Relaxed crystal structures

ZrW17Se36 (P-6m2), relaxed in r2SCAN+rVV10:
{"group": "P-6m2", "cell": {"a": 9.982, "c": 13.035}, "sites": [["Zr", "1a", 0, 0, 0], ["W", "1c", "1/3", "2/3", 0], ["W", "1e", "2/3", "1/3", 0], ["W", "3k", 0.1111, 0.8889, 0.5], ["W", "3k", 0.4445, 0.5555, 0.5], ["W", "3k", 0.7777, 0.2223, 0.5], ["W", "6l", 0.0021, 0.3381, 0], ["Se", "2g", 0, 0, 0.3729], ["Se", "2h", "1/3", "2/3", 0.3731], ["Se", "2i", "2/3", "1/3", 0.373], ["Se", "6n", 0.117, 0.883, 0.1291], ["Se", "6n", 0.4439, 0.5561, 0.1277], ["Se", "6n", 0.7781, 0.2219, 0.1261], ["Se", "12o", 0, 0.3333, 0.3731]]}

GeW17Se36 (P-6m2), relaxed in r2SCAN+rVV10:
{"group": "P-6m2", "cell": {"a": 9.971, "c": 13.085}, "sites": [["Ge", "1a", 0, 0, 0], ["W", "1c", "1/3", "2/3", 0], ["W", "1e", "2/3", "1/3", 0], ["W", "3k", 0.1111, 0.8889, 0.5], ["W", "3k", 0.4446, 0.5554, 0.5], ["W", "3k", 0.7778, 0.2222, 0.5], ["W", "6l", 0.0038, 0.3472, 0], ["Se", "2g", 0, 0, 0.3732], ["Se", "2h", "1/3", "2/3", 0.3737], ["Se", "2i", "2/3", "1/3", 0.3733], ["Se", "6n", 0.1155, 0.8845, 0.1232], ["Se", "6n", 0.4426, 0.5574, 0.1317], ["Se", "6n", 0.7785, 0.2215, 0.1253], ["Se", "12o", 0.3332, 0.0001, 0.3733]]}

PbW17Se36 (P-6m2), relaxed in r2SCAN+rVV10:
{"group": "P-6m2", "cell": {"a": 10.03, "c": 13.083}, "sites": [["Pb", "1a", 0, 0, 0], ["W", "1c", "1/3", "2/3", 0], ["W", "1e", "2/3", "1/3", 0], ["W", "3k", 0.1111, 0.8889, 0.5], ["W", "3k", 0.4446, 0.5554, 0.5], ["W", "3k", 0.7777, 0.2223, 0.5], ["W", "6l", 0.0054, 0.3496, 0], ["Se", "2g", 0, 0, 0.3736], ["Se", "2h", "1/3", "2/3", 0.3741], ["Se", "2i", "2/3", "1/3", 0.3736], ["Se", "6n", 0.1238, 0.8762, 0.129], ["Se", "6n", 0.4424, 0.5576, 0.1316], ["Se", "6n", 0.7787, 0.2213, 0.1244], ["Se", "12o", 0.3334, 0.0002, 0.3739]]}

SnW17Se36 (P-6m2), relaxed in r2SCAN+rVV10:
{"group": "P-6m2", "cell": {"a": 9.992, "c": 13.112}, "sites": [["Sn", "1a", 0, 0, 0], ["W", "1c", "1/3", "2/3", 0], ["W", "1e", "2/3", "1/3", 0], ["W", "3k", 0.1111, 0.8889, 0.5], ["W", "3k", 0.4446, 0.5554, 0.5], ["W", "3k", 0.7777, 0.2223, 0.5], ["W", "6l", 0.0037, 0.3486, 0], ["Se", "2g", 0, 0, 0.3736], ["Se", "2h", "1/3", "2/3", 0.3741], ["Se", "2i", "2/3", "1/3", 0.3736], ["Se", "6n", 0.1196, 0.8804, 0.1268], ["Se", "6n", 0.4426, 0.5574, 0.1316], ["Se", "6n", 0.7783, 0.2217, 0.1249], ["Se", "12o", 0.3334, 0.0001, 0.3738]]}

TiW17Se36 (P-6m2), relaxed in r2SCAN+rVV10:
{"group": "P-6m2", "cell": {"a": 9.943, "c": 13.043}, "sites": [["Ti", "1a", 0, 0, 0], ["W", "1c", "1/3", "2/3", 0], ["W", "1e", "2/3", "1/3", 0], ["W", "3k", 0.1111, 0.8889, 0.5], ["W", "3k", 0.4445, 0.5555, 0.5], ["W", "3k", 0.7778, 0.2222, 0.5], ["W", "6l", 0.0013, 0.337, 0], ["Se", "2g", 0, 0, 0.3727], ["Se", "2h", "1/3", "2/3", 0.3729], ["Se", "2i", "2/3", "1/3", 0.3728], ["Se", "6n", 0.1123, 0.8877, 0.1258], ["Se", "6n", 0.4439, 0.5561, 0.128], ["Se", "6n", 0.7781, 0.2219, 0.1267], ["Se", "12o", 0, 0.3333, 0.3728]]}

HfW17Se36 (P-6m2), relaxed in r2SCAN+rVV10:
{"group": "P-6m2", "cell": {"a": 9.974, "c": 13.041}, "sites": [["Hf", "1a", 0, 0, 0], ["W", "1c", "1/3", "2/3", 0], ["W", "1e", "2/3", "1/3", 0], ["W", "3k", 0.1111, 0.8889, 0.5], ["W", "3k", 0.4445, 0.5555, 0.5], ["W", "3k", 0.7778, 0.2222, 0.5], ["W", "6l", 0.0016, 0.338, 0], ["Se", "2g", 0, 0, 0.3729], ["Se", "2h", "1/3", "2/3", 0.3731], ["Se", "2i", "2/3", "1/3", 0.373], ["Se", "6n", 0.1161, 0.8839, 0.1285], ["Se", "6n", 0.444, 0.556, 0.1277], ["Se", "6n", 0.7781, 0.2219, 0.1263], ["Se", "12o", 0, 0.3333, 0.3731]]}

W18Se35S (P3m1), relaxed in r2SCAN+rVV10:
{"group": "P3m1", "cell": {"a": 9.887, "c": 13.141}, "sites": [["W", "1a", 0, 0, 0.0002], ["W", "1b", "1/3", "2/3", 0.0001], ["W", "1c", "2/3", "1/3", 0], ["W", "3d", 0.1111, 0.8889, 0.4989], ["W", "3d", 0.4444, 0.5556, 0.4993], ["W", "3d", 0.7763, 0.2237, 0.4999], ["W", "6e", 0.3334, 0.0001, 0.0002], ["Se", "1a", 0, 0, 0.372], ["Se", "1a", 0, 0, 0.6257], ["Se", "1b", "1/3", "2/3", 0.3724], ["Se", "1b", "1/3", "2/3", 0.6262], ["Se", "1c", "2/3", "1/3", 0.6294], ["Se", "3d", 0.1111, 0.8889, 0.127], ["Se", "3d", 0.1111, 0.8889, 0.8734], ["Se", "3d", 0.4445, 0.5555, 0.127], ["Se", "3d", 0.4445, 0.5555, 0.8733], ["Se", "3d", 0.7776, 0.2224, 0.1271], ["Se", "3d", 0.7778, 0.2222, 0.8733], ["Se", "6e", 0.3332, 0, 0.626], ["Se", "6e", 0.3348, 0.0016, 0.3726], ["S", "1c", "2/3", "1/3", 0.3851]]}
